Relaxed structures from a DFT study of interstitial H in amorphous In-Ga-Zn oxide (In:Ga:Zn = 3:2:1)

They can include metastable forms and reference structures, such as a clean host or a free molecule. Learned potentials proposed many of the starting structures, and made any amorphous part.

A periodic cell (Ga24HIn36O102Zn12, charge +1), relaxed in r2SCAN:
175
Lattice="13.0278 0 0 0 13.0278 0 0 0 13.0278" pbc="T T T"
Zn 0.769 8.601 0.007
Ga 2.816 5.596 0.152
O 8.539 10.186 0.25
In 3.669 0.822 0.309
O 8.968 0.97 0.338
O 7.049 2.815 0.322
O 7.668 5.85 0.282
In 6.251 11.05 0.259
O 4.508 6.1 0.748
O 9.773 7.92 0.665
In 12.848 5.139 0.834
Ga 10.39 9.778 0.825
O 3.983 3.005 0.867
O 11.013 11.508 1.004
O 5.765 12.923 1.14
Ga 2.804 10.639 1.17
In 10.516 2.299 1.324
In 7.686 8.311 1.316
O 1.116 9.935 1.33
O 1.821 4.802 1.415
Zn 7.536 4.345 1.556
O 0.509 12.703 1.716
In 7.44 1.191 1.792
O 11.639 3.924 1.945
O 3.546 8.708 1.869
Ga 2.683 3.263 2.155
H 10.49 4.841 2.151
O 6.546 10.181 2.204
O 3.167 0.829 2.339
O 1.039 2.461 2.332
O 9.637 5.422 2.267
O 12.434 6.596 2.358
In 12.656 10.959 2.434
O 8.687 2.902 2.455
Ga 4.961 6.078 2.561
In 10.5 7.375 2.639
O 11.131 9.463 2.633
O 3.849 11.152 2.613
Ga 1.403 0.751 2.855
O 5.909 7.665 2.918
Ga 4.955 9.457 2.873
O 11.261 1.397 3.033
O 6.229 4.8 2.968
O 8.597 8.199 3.192
O 8.453 12.897 3.204
In 4.861 12.959 3.195
O 6.202 1.585 3.493
Zn 2.731 7.851 3.471
In 12.536 2.985 3.68
O 3.556 6.118 3.714
O 3.494 3.231 3.813
Ga 10.172 0.196 3.874
Zn 7.576 11.213 3.853
In 9.095 4.218 4.036
O 11.356 11.816 4.143
O 1.009 10.948 4.237
In 5.565 3.362 4.438
In 12.819 6.383 4.412
Zn 2.913 11.064 4.436
O 0.698 4.509 4.512
In 7.212 7.44 4.547
O 1.183 7.893 4.532
O 4.025 9.26 4.481
O 0.699 0.956 4.579
O 11.037 4.148 4.696
O 5.926 11.832 4.68
O 11.05 7.644 4.786
In 10.677 9.776 4.823
Zn 7.732 1.169 4.915
O 3.565 12.887 5.003
In 2.667 4.697 5.076
O 8.677 6.071 5.227
O 8.863 10.684 5.204
O 7.547 3.595 5.303
O 9.608 1.08 5.39
In 12.882 12.176 5.547
O 6.794 8.911 6.037
In 1.085 9.273 6.003
In 2.19 1.157 6.057
O 4.482 4.013 6.187
O 12.268 10.263 6.244
Ga 5.173 12.873 6.168
O 6.372 1.217 6.262
O 6.27 6.284 6.353
In 4.757 9.592 6.369
Ga 11.454 4.329 6.47
Ga 7.714 5.044 6.547
O 12.347 5.975 6.607
O 2.481 6.063 6.642
In 10.155 6.957 6.634
O 2.754 10.343 6.645
Zn 10.543 1.423 7.02
O 12.088 2.715 7.003
O 1.871 2.941 7.112
Zn 4.41 5.937 7.086
O 10.097 8.995 7.172
In 8.325 10.236 7.167
O 1.031 12.763 7.167
O 9.877 4.879 7.264
O 3.83 0.782 7.391
O 5.145 11.402 7.377
Ga 6.7 7.765 7.614
Ga 0.988 6.342 7.679
O 0.523 8.197 7.748
Zn 7.18 2.036 7.781
O 4.779 7.903 7.794
In 3.866 2.983 7.941
O 8.356 6.957 7.988
Zn 11.771 9.47 8.034
O 7.422 4.118 8.083
In 3.082 11.885 8.111
O 11.201 12.978 8.162
O 9.039 1.825 8.263
Ga 0.357 3.088 8.289
O 7.91 11.886 8.423
O 7.074 9.296 8.667
O 0.679 4.882 8.879
O 4.364 4.969 8.899
O 5.662 2.313 9.039
In 9.324 3.84 9.13
In 13.022 12.717 9.131
O 2.398 7.133 9.329
In 9.444 12.966 9.319
Ga 3.953 8.231 9.427
O 12.409 10.565 9.424
In 6.082 11.074 9.356
O 11.319 3.723 9.589
O 4.009 10.01 9.605
O 0.253 1.877 9.747
O 1.881 12.13 9.73
O 3.115 2.301 9.799
In 6.261 4.324 9.801
Ga 8.564 7.097 9.836
Zn 0.884 8.398 9.758
O 12.232 7.477 10.041
O 4.583 12.458 10.029
Ga 4.599 1.241 10.13
Ga 3.364 5.781 10.233
O 6.947 6.377 10.318
In 12.171 5.455 10.422
O 9.728 5.783 10.464
O 7.922 3.284 10.632
O 9.224 8.543 10.777
O 9.751 11.49 10.904
O 9.889 1.236 10.953
O 4.424 7.218 10.954
In 1.698 2.923 11.14
In 3.013 11.117 11.141
In 11.62 2.476 11.225
Ga 12.7 10.504 11.227
O 1.349 9.615 11.268
O 6.862 10.887 11.302
Ga 8.563 10.16 11.377
O 2.678 4.758 11.539
Zn 11 7.951 11.487
O 12.675 12.307 11.582
O 5.446 4.693 11.696
O 4.992 1.57 11.886
O 0 4 11.858
Ga 8.559 2.355 12.051
Ga 6.302 6.369 12.072
O 11.617 6.197 12.469
O 11.878 9.377 12.493
In 10.49 12.712 12.45
O 1.782 1.523 12.609
O 9.971 3.507 12.604
In 9.613 5.62 12.649
Ga 5.356 3.198 12.717
O 2.108 7.266 12.795
O 6.251 8.097 12.845
O 4.221 10.255 12.801
In 4.104 8.141 12.923
Ga 0.529 0.232 12.971
O 11.894 1.302 12.968
O 2.47 12.093 12.954

A periodic cell (Ga24HIn36O102Zn12, charge +1), relaxed in r2SCAN:
175
Lattice="13.0278 0 0 0 13.0278 0 0 0 13.0278" pbc="T T T"
Zn 0.77 8.598 0.012
Ga 2.82 5.58 0.173
O 8.524 10.169 0.241
In 3.668 0.82 0.302
O 8.967 0.973 0.319
O 7.049 2.823 0.316
O 7.666 5.867 0.3
In 6.252 11.035 0.253
O 9.782 7.909 0.658
In 12.857 5.133 0.84
O 4.509 6.09 0.772
Ga 10.383 9.776 0.819
O 3.976 2.998 0.868
O 11.004 11.506 0.989
O 5.761 12.907 1.12
Ga 2.817 10.643 1.177
In 10.511 2.296 1.331
In 7.695 8.267 1.298
O 1.127 9.938 1.331
O 1.827 4.787 1.437
Zn 7.52 4.341 1.568
O 0.495 12.704 1.711
In 7.444 1.19 1.772
O 11.639 3.921 1.945
O 3.539 8.706 1.886
Ga 2.699 3.246 2.183
H 10.479 4.839 2.167
O 6.546 10.168 2.217
O 3.159 0.82 2.335
O 1.042 2.46 2.347
O 9.632 5.423 2.284
O 8.689 2.904 2.443
O 12.439 6.593 2.361
In 12.654 10.954 2.423
Ga 4.968 6.043 2.589
In 10.503 7.372 2.645
O 11.13 9.459 2.62
O 3.876 11.148 2.623
Ga 1.396 0.744 2.849
O 5.904 7.647 2.931
Ga 4.959 9.424 2.879
O 6.229 4.767 2.996
O 11.237 1.406 3.063
O 8.475 12.827 3.107
O 8.593 8.21 3.177
In 4.866 12.969 3.185
O 6.2 1.59 3.435
Zn 2.726 7.841 3.471
In 12.531 2.991 3.681
O 3.55 6.114 3.724
Zn 7.605 11.112 3.733
O 3.513 3.208 3.842
Ga 10.151 0.172 3.858
In 9.061 4.203 4.049
O 11.362 11.807 4.127
O 1.009 10.94 4.237
In 12.829 6.381 4.412
Zn 2.907 11.05 4.429
In 5.611 3.3 4.517
O 0.698 4.505 4.522
O 1.189 7.894 4.537
O 4.045 9.289 4.501
O 0.701 0.942 4.577
In 7.219 7.461 4.558
O 11.011 4.126 4.699
O 6.131 12.064 4.693
O 11.071 7.659 4.783
In 10.683 9.78 4.815
Zn 7.592 0.768 4.878
O 3.583 12.857 5.003
In 2.675 4.689 5.083
O 8.697 6.122 5.237
O 8.847 10.654 5.153
O 9.49 0.927 5.401
O 7.55 3.675 5.36
In 12.878 12.173 5.542
O 6.77 8.938 6.039
In 1.069 9.266 6.014
In 2.179 1.158 6.052
O 6.265 1.356 6.193
O 4.474 4.03 6.211
O 12.262 10.269 6.248
Ga 5.142 12.923 6.191
O 6.271 6.32 6.37
In 4.72 9.568 6.42
Ga 11.431 4.325 6.468
Ga 7.741 5.111 6.579
O 12.337 5.968 6.598
O 2.476 6.064 6.647
In 10.174 6.978 6.634
O 2.733 10.326 6.676
Zn 10.488 1.399 6.968
O 12.047 2.701 6.997
O 1.844 2.935 7.115
Zn 4.412 5.939 7.099
In 8.301 10.262 7.128
O 10.081 9.019 7.157
O 1.025 12.759 7.166
O 9.874 4.904 7.278
O 3.799 0.787 7.397
O 5.131 11.419 7.351
Ga 6.702 7.785 7.626
Zn 7.176 2.122 7.686
Ga 0.976 6.332 7.675
O 0.502 8.184 7.749
O 4.775 7.9 7.827
In 3.84 2.998 7.95
O 8.359 6.973 7.994
Zn 11.743 9.495 8.037
O 7.423 4.16 8.101
In 3.061 11.889 8.117
O 11.183 12.979 8.145
O 9.014 1.842 8.232
Ga 0.319 3.081 8.286
O 7.887 11.916 8.38
O 7.073 9.325 8.658
O 0.664 4.877 8.876
O 4.351 4.976 8.915
O 5.658 2.324 9.013
In 9.32 3.835 9.132
In 13.004 12.72 9.125
O 2.389 7.138 9.347
In 6.077 11.094 9.343
In 9.421 12.986 9.298
O 12.402 10.566 9.428
Ga 3.941 8.235 9.455
O 11.318 3.722 9.585
O 4.006 10.017 9.604
O 0.241 1.87 9.746
O 1.863 12.126 9.739
O 3.112 2.301 9.804
In 6.25 4.321 9.807
Ga 8.566 7.087 9.845
Zn 0.866 8.394 9.754
O 12.218 7.475 10.048
O 4.574 12.468 10.013
Ga 4.61 1.253 10.12
Ga 3.352 5.783 10.248
O 6.942 6.382 10.324
In 12.165 5.453 10.427
O 9.726 5.776 10.481
O 7.916 3.285 10.631
O 9.221 8.54 10.778
O 9.887 1.242 10.934
O 9.723 11.501 10.885
O 4.416 7.216 10.973
In 1.693 2.919 11.139
In 3.008 11.115 11.145
In 11.615 2.477 11.226
Ga 12.702 10.501 11.23
O 1.347 9.608 11.268
O 6.85 10.883 11.29
Ga 8.552 10.157 11.364
Zn 10.994 7.944 11.502
O 2.675 4.753 11.553
O 12.665 12.305 11.583
O 5.443 4.697 11.705
O 4.992 1.576 11.879
O 13.026 3.995 11.858
Ga 8.557 2.36 12.047
Ga 6.297 6.37 12.076
In 10.479 12.71 12.433
O 11.621 6.188 12.478
O 11.88 9.374 12.495
O 1.775 1.515 12.605
O 9.972 3.505 12.604
Ga 5.353 3.198 12.722
In 9.616 5.613 12.666
O 2.102 7.251 12.821
O 6.239 8.099 12.85
O 4.218 10.241 12.808
In 4.092 8.127 12.942
Ga 0.513 0.236 12.968
O 11.882 1.3 12.97
O 2.478 12.089 12.958

A periodic cell (Ga24HIn36O102Zn12, charge +1), relaxed in HSE06:
175
Lattice="13.0278 0 0 0 13.0278 0 0 0 13.0278" pbc="T T T"
Ga 2.779 5.629 0.132
O 7.704 5.781 0.225
In 3.628 0.844 0.311
O 7.041 2.792 0.32
O 8.535 10.231 0.254
In 6.246 11.076 0.257
O 8.959 0.951 0.352
O 9.778 7.998 0.701
O 3.935 3.016 0.833
In 12.774 5.139 0.82
O 4.472 6.095 0.753
Ga 10.406 9.801 0.845
O 11.03 11.518 1.009
Ga 2.832 10.649 1.16
O 5.793 12.923 1.155
In 10.494 2.281 1.332
In 7.706 8.387 1.318
O 1.14 9.964 1.331
O 1.759 4.823 1.365
Zn 7.554 4.343 1.566
O 0.519 12.716 1.714
In 7.441 1.189 1.807
O 11.59 3.923 1.927
O 3.554 8.713 1.872
Ga 2.649 3.317 2.123
H 10.384 4.873 2.176
O 6.535 10.171 2.179
O 3.172 0.812 2.335
O 1.038 2.472 2.338
O 9.566 5.433 2.381
O 12.386 6.589 2.353
In 12.678 10.97 2.435
O 8.682 2.89 2.468
Ga 4.945 6.089 2.557
In 10.467 7.383 2.634
O 3.863 11.153 2.609
O 11.16 9.482 2.661
Ga 1.413 0.766 2.855
O 6.193 4.788 2.931
Ga 4.957 9.457 2.875
O 11.266 1.411 3.036
O 5.889 7.662 2.952
O 8.58 8.221 3.194
O 8.466 12.911 3.235
In 4.864 12.955 3.187
O 6.187 1.585 3.498
Zn 2.732 7.87 3.485
In 12.52 3.024 3.64
O 3.534 6.127 3.701
O 3.482 3.28 3.761
Ga 10.188 0.223 3.9
Zn 7.602 11.228 3.899
In 9.086 4.185 4.078
O 1.015 10.938 4.227
O 11.361 11.835 4.165
In 5.534 3.371 4.393
In 12.807 6.411 4.391
Zn 2.917 11.071 4.424
O 0.685 4.535 4.479
In 7.211 7.458 4.543
O 1.179 7.9 4.55
O 4.025 9.284 4.487
O 0.735 0.929 4.582
O 11.022 4.105 4.712
O 5.933 11.84 4.665
O 11.015 7.64 4.784
In 10.698 9.777 4.811
Zn 7.723 1.151 4.919
In 2.653 4.707 5.048
O 3.577 12.885 5.007
O 8.882 10.639 5.237
O 7.494 3.609 5.288
O 8.625 6.069 5.253
O 9.61 1.108 5.4
In 12.908 12.154 5.53
O 6.777 8.909 6.031
In 1.092 9.259 6.03
In 2.187 1.129 6.074
O 4.45 3.979 6.164
O 12.277 10.241 6.229
Ga 5.175 12.858 6.164
O 6.4 1.164 6.292
O 6.211 6.29 6.346
In 4.743 9.588 6.375
Ga 11.475 4.341 6.465
Ga 7.621 5.049 6.528
O 2.464 6.035 6.636
O 12.364 5.983 6.557
In 10.112 6.949 6.619
O 2.746 10.334 6.665
Zn 10.542 1.431 7.04
O 12.081 2.732 7.028
O 1.875 2.904 7.127
Zn 4.377 5.927 7.094
O 10.101 8.957 7.222
In 8.348 10.2 7.195
O 1.015 12.748 7.16
O 9.922 4.909 7.272
O 3.827 0.769 7.393
O 5.142 11.388 7.373
Ga 0.956 6.322 7.64
Ga 6.669 7.77 7.593
Zn 7.175 2.021 7.799
O 4.763 7.918 7.797
O 0.529 8.176 7.766
In 3.864 2.974 7.941
O 8.309 6.963 7.969
Zn 11.791 9.456 8.036
O 7.424 4.12 8.072
In 3.1 11.879 8.116
O 11.206 13 8.195
O 9.033 1.818 8.286
Ga 0.368 3.071 8.288
O 7.936 11.846 8.444
O 7.061 9.289 8.661
O 0.636 4.881 8.846
O 4.381 4.959 8.9
O 5.656 2.319 9.052
In 9.325 3.845 9.09
In 0.003 12.709 9.123
O 2.44 7.133 9.348
In 9.453 12.951 9.325
Ga 3.975 8.236 9.448
O 12.388 10.588 9.418
In 6.089 11.07 9.358
O 11.288 3.712 9.633
O 4.026 10.012 9.627
O 1.889 12.12 9.714
O 0.253 1.88 9.754
O 3.115 2.317 9.808
In 6.277 4.317 9.803
Ga 8.536 7.128 9.804
Zn 0.912 8.339 9.791
O 4.594 12.463 10.012
Ga 4.588 1.244 10.137
O 12.26 7.454 10.118
Ga 3.406 5.781 10.242
O 6.959 6.357 10.331
In 12.173 5.436 10.406
O 9.713 5.79 10.353
O 7.952 3.32 10.645
O 9.204 8.531 10.799
O 9.744 11.486 10.916
O 9.868 1.208 10.962
O 4.457 7.218 10.967
In 1.692 2.931 11.146
In 3.014 11.119 11.136
In 11.611 2.451 11.222
O 1.346 9.638 11.249
Ga 12.691 10.506 11.21
O 6.853 10.872 11.306
Ga 8.559 10.16 11.39
O 2.657 4.777 11.524
Zn 10.983 7.93 11.545
O 12.671 12.305 11.587
O 5.444 4.676 11.692
O 13.013 4 11.846
O 4.965 1.559 11.899
Ga 8.545 2.311 12.039
Ga 6.311 6.346 12.076
In 9.54 5.481 12.446
O 11.504 6.135 12.459
O 11.885 9.387 12.488
In 10.472 12.7 12.457
O 1.75 1.515 12.593
O 9.966 3.441 12.592
Ga 5.349 3.186 12.724
O 2.129 7.311 12.777
O 4.236 10.242 12.798
O 6.271 8.044 12.889
In 4.133 8.137 12.941
O 2.513 12.094 12.941
Ga 0.491 0.241 12.975
O 11.865 1.294 12.964
Zn 0.796 8.654 13.018

A periodic cell (Ga24HIn36O102Zn12, charge +1), relaxed in r2SCAN:
175
Lattice="13.0278 0 0 0 13.0278 0 0 0 13.0278" pbc="T T T"
Zn 0.774 8.595 0.013
Ga 2.86 5.554 0.189
In 3.684 0.831 0.303
O 8.959 0.962 0.323
O 7.07 2.854 0.338
O 7.645 5.913 0.296
O 8.531 10.156 0.26
In 6.251 11.027 0.266
O 9.79 7.897 0.667
In 12.934 5.191 0.827
O 4.527 6.101 0.789
Ga 10.386 9.763 0.844
O 3.983 3.016 0.87
O 11.003 11.5 1.009
O 5.751 12.913 1.126
Ga 2.816 10.653 1.189
In 7.692 8.243 1.303
O 1.129 9.941 1.329
In 10.498 2.26 1.352
O 1.858 4.773 1.458
Zn 7.571 4.386 1.587
O 0.497 12.699 1.725
In 7.438 1.201 1.78
O 3.542 8.716 1.906
O 11.68 3.931 1.956
Ga 2.711 3.212 2.204
H 10.922 4.581 2.161
O 9.586 5.419 2.221
O 6.542 10.182 2.23
O 3.153 0.863 2.34
O 1.02 2.472 2.372
O 12.429 6.559 2.389
In 12.656 10.941 2.433
O 8.712 2.87 2.46
Ga 4.984 6.045 2.605
O 11.143 9.431 2.629
O 3.866 11.164 2.636
In 10.471 7.32 2.667
Ga 1.388 0.748 2.855
O 5.915 7.652 2.944
Ga 4.965 9.433 2.893
O 6.238 4.763 3.002
O 11.253 1.417 3.088
O 8.48 12.838 3.119
O 8.594 8.25 3.189
In 4.86 12.981 3.193
O 6.198 1.594 3.443
Zn 2.739 7.845 3.492
O 3.568 6.121 3.743
Zn 7.606 11.121 3.742
In 12.565 2.942 3.79
Ga 10.157 0.171 3.873
O 3.522 3.206 3.865
In 9.078 4.275 3.991
O 11.369 11.805 4.129
O 1.017 10.951 4.242
In 12.833 6.381 4.437
In 5.634 3.308 4.532
O 1.196 7.895 4.55
O 4.06 9.297 4.518
Zn 2.917 11.053 4.453
O 0.696 0.96 4.593
O 0.712 4.504 4.551
In 7.233 7.48 4.574
O 11.026 4.139 4.689
O 6.127 12.069 4.7
O 11.073 7.651 4.795
In 10.678 9.77 4.811
Zn 7.607 0.789 4.882
O 3.582 12.87 5.011
In 2.694 4.697 5.097
O 8.715 6.147 5.249
O 8.851 10.663 5.16
O 7.592 3.689 5.334
O 9.505 0.91 5.422
In 12.88 12.168 5.552
In 1.078 9.265 6.028
In 2.186 1.159 6.07
O 6.782 8.938 6.063
O 6.278 1.368 6.199
O 4.491 4.035 6.226
O 12.268 10.263 6.248
Ga 5.152 12.931 6.196
O 6.301 6.319 6.4
In 4.736 9.567 6.441
Ga 11.42 4.333 6.47
Ga 7.77 5.097 6.577
O 12.336 5.969 6.616
O 2.488 6.065 6.667
In 10.181 6.992 6.66
O 2.744 10.33 6.683
Zn 10.495 1.4 6.985
O 12.054 2.71 6.989
O 1.848 2.935 7.134
Zn 4.434 5.942 7.114
In 8.304 10.276 7.138
O 10.086 9.039 7.158
O 1.028 12.759 7.172
O 9.868 4.903 7.287
O 3.81 0.79 7.408
O 5.14 11.427 7.362
Zn 7.185 2.117 7.706
Ga 0.986 6.331 7.693
Ga 6.729 7.782 7.659
O 4.791 7.899 7.846
O 0.507 8.183 7.759
In 3.846 3.002 7.964
O 8.395 6.987 8.033
Zn 11.742 9.513 8.043
O 7.432 4.157 8.107
In 3.076 11.89 8.13
O 9.025 1.844 8.25
O 11.193 12.982 8.163
Ga 0.314 3.091 8.298
O 7.892 11.933 8.392
O 7.078 9.342 8.669
O 0.663 4.882 8.896
O 4.355 4.977 8.928
O 5.665 2.328 9.022
In 13.013 12.724 9.137
In 9.323 3.834 9.153
In 9.43 12.99 9.318
O 2.391 7.141 9.361
O 12.416 10.569 9.438
In 6.088 11.104 9.358
Ga 3.945 8.238 9.467
O 11.324 3.719 9.595
O 4.006 10.022 9.611
O 1.872 12.132 9.748
O 0.244 1.876 9.758
O 3.122 2.299 9.819
In 6.258 4.327 9.815
Zn 0.86 8.394 9.761
Ga 8.592 7.065 9.888
O 4.583 12.474 10.033
Ga 4.624 1.259 10.136
O 12.21 7.478 10.059
Ga 3.354 5.785 10.259
O 6.935 6.398 10.311
In 12.142 5.458 10.449
O 7.919 3.276 10.643
O 9.739 5.768 10.564
O 9.225 8.544 10.796
O 9.729 11.5 10.899
O 9.904 1.246 10.953
O 4.411 7.222 10.992
In 1.696 2.92 11.146
Ga 12.703 10.5 11.242
In 3.01 11.117 11.156
In 11.62 2.483 11.253
O 1.351 9.605 11.28
O 6.858 10.893 11.307
Ga 8.556 10.157 11.384
Zn 10.989 7.942 11.521
O 2.681 4.751 11.564
O 12.671 12.306 11.598
O 5.449 4.71 11.711
O 5.016 1.592 11.893
O 0.005 3.998 11.88
Ga 8.568 2.375 12.068
Ga 6.295 6.398 12.066
In 10.487 12.704 12.448
O 11.659 6.203 12.508
O 11.885 9.374 12.508
O 1.779 1.528 12.626
O 9.994 3.502 12.645
Ga 5.376 3.216 12.738
In 9.654 5.63 12.822
O 4.206 10.245 12.821
O 2.093 7.223 12.864
O 6.226 8.131 12.852
Ga 0.531 0.23 12.98
O 11.89 1.299 12.999
In 4.082 8.128 12.964
O 2.477 12.104 12.968

A periodic cell (Ga24HIn36O102Zn12, charge +1), relaxed in HSE06:
175
Lattice="13.0278 0 0 0 13.0278 0 0 0 13.0278" pbc="T T T"
Ga 2.833 5.594 0.137
O 7.67 5.777 0.242
In 6.155 11.1 0.23
In 3.63 0.849 0.32
O 8.619 10.183 0.258
O 8.964 0.968 0.373
O 7.045 2.796 0.35
O 9.764 7.894 0.678
O 3.949 3.025 0.844
In 12.89 5.207 0.824
O 4.499 6.097 0.769
Ga 10.429 9.753 0.822
O 11.068 11.485 0.995
Ga 2.808 10.644 1.159
O 5.761 12.952 1.166
In 10.486 2.279 1.35
In 7.688 8.407 1.312
O 1.118 9.954 1.309
O 1.816 4.813 1.393
Zn 7.571 4.354 1.578
O 0.525 12.714 1.726
In 7.444 1.187 1.834
O 11.656 3.95 1.95
O 3.535 8.712 1.865
O 6.461 10.119 2.033
Ga 2.668 3.277 2.146
H 10.898 4.6 2.153
O 9.591 5.422 2.24
O 3.164 0.86 2.35
O 1.017 2.491 2.363
O 12.393 6.564 2.396
In 12.67 10.96 2.424
O 8.7 2.87 2.498
Ga 4.965 6.092 2.575
O 11.161 9.441 2.636
O 3.843 11.17 2.599
In 10.441 7.332 2.651
Ga 1.402 0.774 2.861
Ga 4.949 9.456 2.851
O 6.208 4.79 2.957
O 5.897 7.665 2.973
O 11.287 1.443 3.053
O 8.586 8.256 3.195
O 8.515 12.914 3.21
In 4.857 12.968 3.196
O 6.202 1.588 3.537
Zn 2.74 7.863 3.486
O 3.553 6.127 3.721
In 12.565 2.97 3.769
O 3.483 3.274 3.79
Ga 10.203 0.244 3.905
In 9.112 4.317 3.981
O 11.363 11.836 4.148
O 1.022 10.951 4.22
Zn 7.681 11.445 4.171
In 5.537 3.39 4.405
In 12.802 6.409 4.433
Zn 2.93 11.071 4.431
O 0.689 4.534 4.534
O 4.043 9.291 4.479
O 0.716 0.962 4.593
In 7.233 7.481 4.554
O 1.188 7.89 4.557
O 11.031 4.137 4.699
O 5.9 11.813 4.679
O 11.011 7.642 4.799
In 10.702 9.769 4.786
Zn 7.79 1.447 4.998
O 3.582 12.902 5.008
In 2.665 4.717 5.065
O 8.657 6.09 5.249
O 7.568 3.602 5.254
O 9.645 1.107 5.421
O 8.942 10.662 5.355
In 12.902 12.144 5.529
In 1.109 9.266 6.021
In 2.189 1.121 6.09
O 6.813 8.897 6.065
O 4.466 3.979 6.177
O 12.28 10.229 6.214
Ga 5.187 12.877 6.177
O 6.427 1.168 6.321
O 6.27 6.259 6.386
In 4.786 9.595 6.363
Ga 11.434 4.345 6.474
Ga 7.71 5.024 6.55
O 12.326 5.989 6.603
O 2.77 10.34 6.644
O 2.471 6.028 6.659
In 10.136 6.958 6.66
O 12.079 2.746 7.021
Zn 10.554 1.426 7.074
O 1.873 2.897 7.136
Zn 4.408 5.919 7.096
O 1.005 12.742 7.155
O 9.864 4.884 7.278
O 10.13 8.942 7.287
In 8.398 10.17 7.298
O 3.833 0.76 7.403
O 5.161 11.395 7.38
Ga 6.692 7.743 7.626
Ga 0.973 6.33 7.681
O 4.772 7.91 7.784
O 0.545 8.191 7.755
Zn 7.168 1.991 7.868
In 3.859 2.972 7.952
O 8.349 6.959 8.023
Zn 11.829 9.45 8.043
O 7.425 4.094 8.088
In 3.117 11.855 8.121
O 11.207 13.001 8.225
O 9.037 1.808 8.31
Ga 0.362 3.085 8.294
O 7.95 11.837 8.503
O 7.039 9.281 8.689
O 0.631 4.881 8.871
O 4.367 4.95 8.904
O 5.638 2.313 9.068
In 9.306 3.828 9.148
In 0.008 12.717 9.135
O 2.412 7.122 9.326
Ga 3.956 8.234 9.42
O 12.402 10.592 9.43
In 6.089 11.067 9.377
In 9.46 12.967 9.369
O 11.274 3.721 9.64
O 3.992 10.014 9.601
O 1.896 12.133 9.708
O 0.24 1.891 9.759
O 3.102 2.296 9.811
In 6.262 4.317 9.809
Zn 0.902 8.352 9.789
Ga 8.561 7.082 9.873
O 4.597 12.452 10.039
O 12.248 7.447 10.051
Ga 4.578 1.234 10.152
Ga 3.385 5.783 10.236
O 6.94 6.352 10.316
In 12.137 5.441 10.445
O 7.917 3.272 10.645
O 9.742 5.819 10.553
O 9.206 8.566 10.766
O 4.418 7.228 10.945
O 9.755 11.508 10.944
O 9.882 1.24 11
In 1.686 2.926 11.146
In 2.987 11.113 11.135
Ga 12.68 10.514 11.226
In 11.607 2.475 11.256
O 1.331 9.628 11.258
O 6.862 10.889 11.334
Ga 8.572 10.172 11.41
O 2.662 4.765 11.525
Zn 10.978 7.939 11.454
O 12.682 12.314 11.595
O 5.435 4.675 11.698
O 4.966 1.56 11.907
O 13.018 3.994 11.868
Ga 8.558 2.373 12.085
Ga 6.335 6.331 12.08
O 11.646 6.199 12.497
O 11.871 9.359 12.469
In 10.473 12.71 12.493
O 1.75 1.532 12.617
Ga 5.364 3.185 12.731
O 9.975 3.504 12.66
In 9.65 5.64 12.784
O 2.123 7.267 12.801
O 4.18 10.23 12.769
O 6.263 8.041 12.854
In 4.133 8.124 12.935
O 2.499 12.107 12.947
Ga 0.503 0.241 12.985
O 11.871 1.303 12.999
Zn 0.79 8.619 13.012
